Relaxed surfaces of Mn4GeSi (P4mm)

Miller indices refer to the conventional cell with roughly a = 3.7 Å, c = 6.3 Å. A slab's termination, or an adsorbate's site, needn't be the most stable one. Unless it was free, the lattice is the bulk crystal's, which may come from another functional.

A (001) slab (2 Ge, 8 Mn and 2 Si atoms, net moment 0.1 μB), relaxed in RPBE with the first 6 atoms held:
12
Lattice="3.6664 0 0 0 3.6664 0 0 0 25.1163" pbc="T T F"
Mn 0 0 6.09
Ge 1.833 1.833 6.395
Mn 1.833 0 8.2
Mn 0 1.833 8.2
Si 0 0 9.797
Mn 1.833 1.833 10.339
Mn 0 0 12.276
Ge 1.833 1.833 12.864
Mn 1.833 0 14.58
Mn 0 1.833 14.58
Si 0 0 16.232
Mn 1.833 1.833 16.622

A (001) slab with C added as an adsorbate (1 C, 8 Ge, 32 Mn and 8 Si atoms, net moment 0.1 μB), relaxed in RPBE with the first 24 atoms held:
49
Lattice="7.3329 0 0 0 7.3329 0 0 0 25.1163" pbc="T T F"
Mn 0 0 6.09
Mn 3.666 0 6.09
Mn 0 3.666 6.09
Mn 3.666 3.666 6.09
Ge 1.833 1.833 6.395
Ge 5.5 1.833 6.395
Ge 1.833 5.5 6.395
Ge 5.5 5.5 6.395
Mn 1.833 0 8.2
Mn 5.5 0 8.2
Mn 0 1.833 8.2
Mn 3.666 1.833 8.2
Mn 1.833 3.666 8.2
Mn 5.5 3.666 8.2
Mn 0 5.5 8.2
Mn 3.666 5.5 8.2
Si 0 0 9.797
Si 3.666 0 9.797
Si 0 3.666 9.797
Si 3.666 3.666 9.797
Mn 1.833 1.833 10.339
Mn 5.5 1.833 10.339
Mn 1.833 5.5 10.339
Mn 5.5 5.5 10.339
Mn 0.001 0 12.266
Mn 3.666 0 12.266
Mn 0.021 3.666 12.277
Mn 3.646 3.666 12.277
Ge 1.833 1.796 12.871
Ge 5.5 1.822 12.862
Ge 1.833 5.537 12.871
Ge 5.5 5.511 12.862
Mn 5.5 0 14.595
Mn 0.004 1.81 14.587
Mn 3.662 1.81 14.587
Mn 1.833 3.666 14.555
Mn 5.5 3.666 14.563
Mn 0.004 5.523 14.587
Mn 3.662 5.523 14.587
Mn 1.833 0 14.688
Si 3.687 3.666 16.2
Si 7.312 3.666 16.2
Si 3.687 0 16.316
Si 7.312 0 16.316
Mn 5.5 1.844 16.615
Mn 5.5 5.489 16.615
Mn 1.833 1.978 16.653
Mn 1.833 5.355 16.653
C 1.833 0 16.866

A (001) slab with O added as an adsorbate (8 Ge, 32 Mn, 1 O and 8 Si atoms, net moment 1.1 μB), relaxed in RPBE with the first 24 atoms held:
49
Lattice="7.3329 0 0 0 7.3329 0 0 0 25.1163" pbc="T T F"
Mn 0 0 6.09
Mn 3.666 0 6.09
Mn 0 3.666 6.09
Mn 3.666 3.666 6.09
Ge 1.833 1.833 6.395
Ge 5.5 1.833 6.395
Ge 1.833 5.5 6.395
Ge 5.5 5.5 6.395
Mn 1.833 0 8.2
Mn 5.5 0 8.2
Mn 0 1.833 8.2
Mn 3.666 1.833 8.2
Mn 1.833 3.666 8.2
Mn 5.5 3.666 8.2
Mn 0 5.5 8.2
Mn 3.666 5.5 8.2
Si 0 0 9.797
Si 3.666 0 9.797
Si 0 3.666 9.797
Si 3.666 3.666 9.797
Mn 1.833 1.833 10.339
Mn 5.5 1.833 10.339
Mn 1.833 5.5 10.339
Mn 5.5 5.5 10.339
Mn 0 0.02 12.266
Mn 0 3.655 12.277
Mn 3.666 3.687 12.279
Mn 3.666 7.309 12.273
Ge 1.865 1.822 12.861
Ge 5.468 1.822 12.861
Ge 1.819 5.519 12.877
Ge 5.514 5.519 12.877
Mn 0 1.859 14.519
Mn 1.842 0.027 14.628
Mn 5.49 0.027 14.628
Mn 3.666 1.817 14.619
Mn 1.843 3.657 14.565
Mn 5.489 3.657 14.565
Mn 0 5.522 14.607
Mn 3.666 5.515 14.569
Si 0 0.017 16.154
Si 3.666 3.628 16.225
Si 0 3.732 16.194
Si 3.666 0.012 16.282
Mn 1.921 5.433 16.611
Mn 5.412 5.433 16.611
Mn 1.74 1.875 16.757
Mn 5.593 1.875 16.757
O 0 0.841 17.627

A (001) slab with O added as an adsorbate (8 Ge, 32 Mn, 1 O and 8 Si atoms, net moment 1 μB), relaxed in RPBE with the first 24 atoms held:
49
Lattice="7.3329 0 0 0 7.3329 0 0 0 25.1163" pbc="T T F"
Mn 0 0 6.09
Mn 3.666 0 6.09
Mn 0 3.666 6.09
Mn 3.666 3.666 6.09
Ge 1.833 1.833 6.395
Ge 5.5 1.833 6.395
Ge 1.833 5.5 6.395
Ge 5.5 5.5 6.395
Mn 1.833 0 8.2
Mn 5.5 0 8.2
Mn 0 1.833 8.2
Mn 3.666 1.833 8.2
Mn 1.833 3.666 8.2
Mn 5.5 3.666 8.2
Mn 0 5.5 8.2
Mn 3.666 5.5 8.2
Si 0 0 9.797
Si 3.666 0 9.797
Si 0 3.666 9.797
Si 3.666 3.666 9.797
Mn 1.833 1.833 10.339
Mn 5.5 1.833 10.339
Mn 1.833 5.5 10.339
Mn 5.5 5.5 10.339
Mn 7.31 0.023 12.264
Mn 0.006 3.67 12.276
Mn 3.644 3.689 12.279
Mn 3.663 7.327 12.276
Ge 1.829 1.825 12.869
Ge 5.482 1.85 12.859
Ge 1.797 5.535 12.882
Ge 5.508 5.504 12.869
Mn 1.81 0.028 14.637
Mn 5.475 0.02 14.573
Mn 3.666 1.833 14.583
Mn 7.313 1.858 14.573
Mn 1.818 3.674 14.559
Mn 5.5 3.667 14.583
Mn 3.659 5.515 14.559
Mn 7.305 5.523 14.637
Si 3.641 0.01 16.241
Si 7.3 0.033 16.177
Si 3.677 3.656 16.206
Si 7.323 3.692 16.241
Mn 1.87 1.922 16.644
Mn 1.9 5.433 16.61
Mn 5.411 5.463 16.644
Mn 5.51 1.823 16.783
O 6.813 0.52 17.696

A (001) slab (8 Ge, 32 Mn and 8 Si atoms, net moment 0.4 μB), relaxed in RPBE with the first 24 atoms held:
48
Lattice="7.3329 0 0 0 7.3329 0 0 0 25.1163" pbc="T T F"
Mn 0 0 6.09
Mn 3.666 0 6.09
Mn 0 3.666 6.09
Mn 3.666 3.666 6.09
Ge 1.833 1.833 6.395
Ge 5.5 1.833 6.395
Ge 1.833 5.5 6.395
Ge 5.5 5.5 6.395
Mn 1.833 0 8.2
Mn 5.5 0 8.2
Mn 0 1.833 8.2
Mn 3.666 1.833 8.2
Mn 1.833 3.666 8.2
Mn 5.5 3.666 8.2
Mn 0 5.5 8.2
Mn 3.666 5.5 8.2
Si 0 0 9.797
Si 3.666 0 9.797
Si 0 3.666 9.797
Si 3.666 3.666 9.797
Mn 1.833 1.833 10.339
Mn 5.5 1.833 10.339
Mn 1.833 5.5 10.339
Mn 5.5 5.5 10.339
Mn 0 0.016 12.277
Mn 3.666 0.016 12.277
Mn 0 3.682 12.277
Mn 3.666 3.683 12.277
Ge 1.833 1.848 12.865
Ge 5.5 1.848 12.865
Ge 1.833 5.516 12.865
Ge 5.5 5.516 12.865
Mn 1.833 0.016 14.582
Mn 5.5 0.016 14.582
Mn 0 1.849 14.582
Mn 3.666 1.848 14.581
Mn 1.833 3.682 14.581
Mn 5.5 3.682 14.581
Mn 0 5.515 14.58
Mn 3.666 5.515 14.582
Si 0 0.015 16.234
Si 3.666 0.016 16.234
Si 0 3.682 16.233
Si 3.666 3.681 16.233
Mn 1.833 1.849 16.622
Mn 5.5 1.849 16.622
Mn 1.833 5.515 16.622
Mn 5.5 5.515 16.622
